Relaxed structures from a DFT study of CoCp(CO)2 adsorbed on bare C54-TiSi2(001)

They can include metastable forms and reference structures, such as a clean host or a free molecule. Learned potentials proposed many of the starting structures, and made any amorphous part.

A slab (7 C, 1 Co, 5 H, 2 O, 64 Si and 32 Ti atoms), relaxed in rev-vdW-DF2 with the first 48 atoms held:
111
Lattice="12.6175 0 0 -1.7729 12.5619 0 0 0 27.1512" pbc="T T F"
Si 4.99 0.255 5.028
Ti 2.255 0.785 5.028
Si 12.138 1.314 5.028
Si 9.5 1.826 5.028
Ti 6.765 2.355 5.028
Si 4.03 2.885 5.028
Si 1.392 3.396 5.028
Ti 11.275 3.926 5.028
Si 8.541 4.455 5.028
Si 5.902 4.967 5.028
Ti 3.168 5.496 5.028
Si 0.432 6.026 5.028
Si 10.412 6.536 5.028
Ti 7.678 7.066 5.028
Si 4.942 7.595 5.028
Si 2.305 8.107 5.028
Ti -0.43 8.636 5.028
Si 9.453 9.166 5.028
Si 6.814 9.677 5.028
Ti 4.08 10.207 5.028
Si 1.344 10.736 5.028
Si -1.293 11.247 5.028
Ti 8.59 11.777 5.028
Si 5.855 12.306 5.028
Ti 0 0 7.167
Si 9.883 0.53 7.167
Si 7.244 1.041 7.167
Ti 4.51 1.571 7.167
Si 1.775 2.1 7.167
Si 11.755 2.611 7.167
Ti 9.02 3.141 7.167
Si 6.285 3.67 7.167
Si 3.647 4.181 7.167
Ti 0.912 4.71 7.167
Si 10.795 5.24 7.167
Si 8.157 5.751 7.167
Ti 5.422 6.281 7.167
Si 2.688 6.811 7.167
Si 0.049 7.322 7.167
Ti 9.932 7.852 7.167
Si 7.197 8.381 7.167
Si 4.559 8.892 7.167
Ti 1.825 9.421 7.167
Si -0.91 9.951 7.167
Si 9.069 10.462 7.167
Ti 6.334 10.992 7.167
Si 3.6 11.521 7.167
Si 0.961 12.032 7.167
Si 0.931 1.021 9.302
Si 5.475 2.582 9.338
Ti 2.716 3.123 9.33
Si -0.019 3.666 9.3
Si 9.937 4.204 9.318
Ti 7.211 4.745 9.298
Si 4.5 5.231 9.305
Si 1.846 5.728 9.303
Ti -0.876 6.276 9.344
Si 8.981 6.835 9.326
Si 6.354 7.331 9.349
Ti 3.626 7.821 9.335
Si 0.892 8.374 9.298
Si 10.847 8.888 9.295
Ti 8.142 9.432 9.315
Si 2.783 10.418 9.348
Ti 0.024 10.97 9.346
Si 9.933 11.52 9.288
Si 7.255 12.052 9.343
Si 3.579 0.529 9.356
Ti 10.831 1.588 9.362
Si 8.08 2.143 9.411
Si 5.419 9.989 9.364
Ti 4.508 12.559 9.399
Si 11.392 0.096 11.402
Ti 0.444 2.328 11.418
Ti 4.958 3.921 11.45
Si 2.176 4.494 11.432
Si -0.424 4.811 11.435
Si 4.114 6.408 11.407
Ti 1.27 6.993 11.404
Si 11.214 7.714 11.425
Si 8.615 8.098 11.443
Ti 10.417 10.21 11.413
Si 7.639 10.786 11.44
Si -0.397 12.425 11.432
Si 3.185 1.789 11.506
Si 10.267 3.075 11.462
Ti 9.496 5.549 11.46
Si 6.736 6.038 11.503
Ti 5.831 8.695 11.519
Si 2.985 9.065 11.499
Si 0.499 9.519 11.455
Ti 2.246 11.695 11.501
Ti 8.734 0.825 11.563
Si 5.701 1.373 11.621
Si 7.603 3.615 11.567
Si 5.033 11.425 11.74
C 6.978 0.516 12.736
Co 4.229 9.865 13.078
O 7.974 0.997 13.428
C 1.855 12.119 13.51
H 6.259 8.082 14.068
C 5.442 8.771 14.312
H 3.648 7.41 14.419
C 4.069 8.404 14.55
H 6.491 10.751 14.581
O 1.612 12.408 14.606
C 5.579 10.163 14.65
C 3.371 9.569 14.987
C 4.303 10.649 15.052
H 2.311 9.626 15.222
H 4.079 11.674 15.332

A slab (7 C, 1 Co, 5 H, 2 O, 64 Si and 32 Ti atoms), relaxed in vdW-DF2 with the first 48 atoms held:
111
Lattice="12.8861 0 0 -1.8106 12.8293 0 0 0 27.729" pbc="T T F"
Si 5.096 0.261 5.135
Ti 2.303 0.802 5.135
Si 12.396 1.342 5.135
Si 9.702 1.865 5.135
Ti 6.909 2.405 5.135
Si 4.116 2.946 5.135
Si 1.421 3.468 5.135
Ti 11.515 4.009 5.135
Si 8.722 4.55 5.135
Si 6.028 5.072 5.135
Ti 3.235 5.613 5.135
Si 0.442 6.154 5.135
Si 10.634 6.676 5.135
Ti 7.841 7.217 5.135
Si 5.048 7.757 5.135
Si 2.354 8.28 5.135
Ti -0.44 8.82 5.135
Si 9.654 9.361 5.135
Si 6.959 9.883 5.135
Ti 4.166 10.424 5.135
Si 1.373 10.964 5.135
Si -1.321 11.486 5.135
Ti 8.773 12.027 5.135
Si 5.979 12.568 5.135
Ti 0 0 7.319
Si 10.093 0.541 7.319
Si 7.399 1.063 7.319
Ti 4.606 1.604 7.319
Si 1.813 2.144 7.319
Si 12.005 2.666 7.319
Ti 9.212 3.207 7.319
Si 6.419 3.749 7.319
Si 3.725 4.27 7.319
Ti 0.931 4.811 7.319
Si 11.025 5.352 7.319
Si 8.331 5.873 7.319
Ti 5.538 6.415 7.319
Si 2.745 6.956 7.319
Si 0.05 7.478 7.319
Ti 10.144 8.019 7.319
Si 7.35 8.559 7.319
Si 4.656 9.081 7.319
Ti 1.864 9.622 7.319
Si -0.929 10.163 7.319
Si 9.262 10.685 7.319
Ti 6.469 11.226 7.319
Si 3.677 11.766 7.319
Si 0.982 12.288 7.319
Si 3.66 0.538 9.531
Si 0.954 1.035 9.455
Ti 11.087 1.621 9.536
Si 8.267 2.137 9.537
Ti 2.755 3.2 9.544
Si -0.014 3.757 9.452
Si 10.1 4.257 9.546
Si 4.589 5.36 9.482
Si 1.85 5.85 9.47
Si 9.127 6.993 9.531
Ti 3.673 7.996 9.519
Si 0.905 8.577 9.464
Si 11.062 9.075 9.466
Ti 8.324 9.643 9.54
Si 5.511 10.2 9.5
Ti 0.013 11.216 9.531
Si 10.132 11.8 9.468
Si 7.393 12.314 9.509
Si 5.628 2.613 9.562
Ti 7.333 4.863 9.616
Ti -0.906 6.416 9.553
Si 6.503 7.486 9.551
Si 2.852 10.631 9.569
Ti 4.591 12.809 9.607
Ti 0.477 2.393 11.547
Si 11.641 0.103 11.639
Ti 5.045 4.024 11.622
Si -0.515 4.794 11.639
Si 4.002 6.47 11.615
Ti 1.254 7.165 11.552
Ti 10.657 10.465 11.556
Si 7.704 11.091 11.633
Si -0.504 12.735 11.63
Ti 8.947 0.843 11.726
Si 3.194 1.721 11.69
Si 10.417 3.114 11.725
Si 2.083 4.686 11.661
Ti 9.676 5.646 11.668
Si 11.512 8.002 11.676
Si 8.992 8.231 11.72
Ti 5.902 8.963 11.704
Si 0.551 9.721 11.677
Ti 2.225 11.937 11.716
Si 3.02 9.241 11.769
Si 5.648 1.417 11.89
Si 6.574 6.444 11.902
Si 5.031 11.783 12.097
Si 7.518 4.32 12.298
C 7.081 0.67 12.909
Co 4.354 10.05 13.352
O 8.09 1.234 13.541
C 1.721 12.183 13.793
H 6.523 8.513 14.588
H 4.009 7.539 14.804
C 5.632 9.091 14.789
C 4.302 8.568 14.943
O 1.407 12.375 14.892
C 5.583 10.491 15.11
H 6.418 11.175 15.098
C 3.445 9.644 15.339
C 4.238 10.824 15.448
H 2.384 9.574 15.52
H 3.885 11.806 15.716

A slab (7 C, 1 Co, 5 H, 2 O, 64 Si and 32 Ti atoms), relaxed in optB88-vdW with the first 48 atoms held:
111
Lattice="12.6778 0 0 -1.7814 12.6219 0 0 0 27.2808" pbc="T T F"
Si 5.014 0.257 5.052
Ti 2.265 0.789 5.052
Si 12.195 1.321 5.052
Si 9.545 1.835 5.052
Ti 6.797 2.366 5.052
Si 4.05 2.899 5.052
Si 1.398 3.412 5.052
Ti 11.329 3.945 5.052
Si 8.581 4.476 5.052
Si 5.93 4.99 5.052
Ti 3.183 5.522 5.052
Si 0.434 6.054 5.052
Si 10.462 6.568 5.052
Ti 7.714 7.1 5.052
Si 4.966 7.632 5.052
Si 2.316 8.146 5.052
Ti -0.433 8.677 5.052
Si 9.498 9.21 5.052
Si 6.847 9.723 5.052
Ti 4.099 10.256 5.052
Si 1.351 10.787 5.052
Si -1.299 11.3 5.052
Ti 8.631 11.833 5.052
Si 5.883 12.365 5.052
Ti 0 0 7.201
Si 9.93 0.532 7.201
Si 7.279 1.046 7.201
Ti 4.532 1.578 7.201
Si 1.783 2.11 7.201
Si 11.811 2.623 7.201
Ti 9.063 3.156 7.201
Si 6.315 3.688 7.201
Si 3.665 4.201 7.201
Ti 0.916 4.733 7.201
Si 10.847 5.265 7.201
Si 8.196 5.779 7.201
Ti 5.448 6.311 7.201
Si 2.701 6.843 7.201
Si 0.049 7.357 7.201
Ti 9.98 7.889 7.201
Si 7.231 8.421 7.201
Si 4.581 8.934 7.201
Ti 1.834 9.466 7.201
Si -0.914 9.999 7.201
Si 9.113 10.512 7.201
Ti 6.364 11.045 7.201
Si 3.617 11.576 7.201
Si 0.966 12.089 7.201
Si 0.934 1.021 9.331
Si -0.022 3.683 9.328
Si 4.52 5.263 9.344
Si 1.839 5.761 9.336
Si 0.891 8.426 9.332
Si 10.889 8.939 9.331
Si 9.98 11.583 9.325
Si 3.6 0.532 9.388
Ti 10.89 1.597 9.396
Si 8.128 2.128 9.424
Si 5.522 2.589 9.394
Ti 2.72 3.146 9.383
Si 9.97 4.217 9.375
Ti 7.232 4.772 9.396
Ti -0.887 6.311 9.402
Si 9.009 6.874 9.37
Si 6.382 7.37 9.378
Ti 3.634 7.864 9.37
Ti 8.178 9.484 9.355
Si 5.437 10.044 9.393
Si 2.802 10.467 9.393
Ti 0.022 11.025 9.383
Si 7.285 12.109 9.367
Ti 4.527 12.615 9.441
Si 11.454 0.105 11.439
Ti 0.46 2.336 11.434
Si 4.048 6.424 11.449
Ti 1.248 7.038 11.424
Ti 10.472 10.279 11.447
Si 3.171 1.761 11.535
Si 10.203 3.081 11.524
Ti 4.975 3.949 11.478
Si 2.125 4.564 11.477
Si -0.466 4.766 11.474
Ti 9.543 5.591 11.506
Si 11.266 7.808 11.478
Si 8.687 8.152 11.495
Si 0.512 9.57 11.501
Si 7.651 10.851 11.473
Ti 2.241 11.748 11.539
Si -0.414 12.489 11.467
Ti 8.795 0.803 11.573
Si 6.68 6.214 11.598
Ti 5.841 8.76 11.55
Si 2.992 9.104 11.555
Si 5.641 1.376 11.676
Si 5.024 11.53 11.817
Si 7.524 3.997 11.907
C 7.006 0.6 12.738
Co 4.257 9.922 13.121
O 8.001 1.12 13.406
C 1.844 12.141 13.559
H 6.255 8.124 14.171
C 5.45 8.823 14.401
H 3.639 7.492 14.513
C 4.072 8.479 14.632
C 5.602 10.216 14.719
H 6.521 10.788 14.652
O 1.596 12.419 14.656
C 3.387 9.656 15.052
C 4.33 10.724 15.107
H 2.33 9.728 15.281
H 4.119 11.752 15.373

A slab (64 Si and 32 Ti atoms), relaxed in vdW-DF2 with the first 48 atoms held:
96
Lattice="12.8861 0 0 -1.8106 12.8293 0 0 0 27.729" pbc="T T F"
Si 5.096 0.261 5.135
Ti 2.303 0.802 5.135
Si 12.396 1.342 5.135
Si 9.702 1.865 5.135
Ti 6.909 2.405 5.135
Si 4.116 2.946 5.135
Si 1.421 3.468 5.135
Ti 11.515 4.009 5.135
Si 8.722 4.55 5.135
Si 6.028 5.072 5.135
Ti 3.235 5.613 5.135
Si 0.442 6.154 5.135
Si 10.634 6.676 5.135
Ti 7.841 7.217 5.135
Si 5.048 7.757 5.135
Si 2.354 8.28 5.135
Ti -0.44 8.82 5.135
Si 9.654 9.361 5.135
Si 6.959 9.883 5.135
Ti 4.166 10.424 5.135
Si 1.373 10.964 5.135
Si -1.321 11.486 5.135
Ti 8.773 12.027 5.135
Si 5.979 12.568 5.135
Ti 0 0 7.319
Si 10.093 0.541 7.319
Si 7.399 1.063 7.319
Ti 4.606 1.604 7.319
Si 1.813 2.144 7.319
Si 12.005 2.666 7.319
Ti 9.212 3.207 7.319
Si 6.419 3.749 7.319
Si 3.725 4.27 7.319
Ti 0.931 4.811 7.319
Si 11.025 5.352 7.319
Si 8.331 5.873 7.319
Ti 5.538 6.415 7.319
Si 2.745 6.956 7.319
Si 0.05 7.478 7.319
Ti 10.144 8.019 7.319
Si 7.35 8.559 7.319
Si 4.656 9.081 7.319
Ti 1.864 9.622 7.319
Si -0.929 10.163 7.319
Si 9.262 10.685 7.319
Ti 6.469 11.226 7.319
Si 3.677 11.766 7.319
Si 0.982 12.288 7.319
Si 2.827 10.713 9.446
Si 10.119 11.811 9.4
Ti 6.447 0.022 9.496
Si 3.692 0.551 9.544
Si 0.967 1.024 9.485
Ti 11.082 1.604 9.531
Si 8.41 2.086 9.477
Si 5.477 2.668 9.5
Si -0.046 3.811 9.486
Si 10.165 4.195 9.549
Si 4.599 5.404 9.492
Si 1.866 5.829 9.479
Si 0.929 8.553 9.456
Si 10.994 9.185 9.467
Si 5.454 10.218 9.549
Si 7.45 12.191 9.495
Ti 2.78 3.196 9.557
Ti 7.374 4.791 9.628
Ti 11.943 6.509 9.638
Si 9.119 6.946 9.558
Si 6.511 7.44 9.581
Ti 3.644 8.065 9.596
Ti 8.327 9.56 9.55
Ti 0 11.205 9.581
Si 6.954 2.222 11.395
Ti 9.066 0.681 11.59
Ti 0.673 2.49 11.552
Ti 4.976 4.002 11.627
Ti 1.395 7.174 11.598
Si -0.702 8.787 11.59
Si 1.735 9.746 11.571
Ti 10.293 10.69 11.582
Ti 2.629 12.068 11.598
Si 2.179 4.704 11.659
Si -0.38 4.927 11.667
Ti 9.666 5.484 11.67
Si 4.057 6.447 11.696
Si 9.7 8.095 11.694
Ti 5.803 8.866 11.663
Si 5.269 11.544 11.706
Si -0.508 12.764 11.658
Si 3.402 1.619 11.77
Si 7.586 10.848 11.756
Si 10.803 2.98 11.913
Si 6.648 6.392 11.864
Si 11.696 0.796 12.148
Si 7.488 4.338 12.534
Si 3.437 8.473 12.736
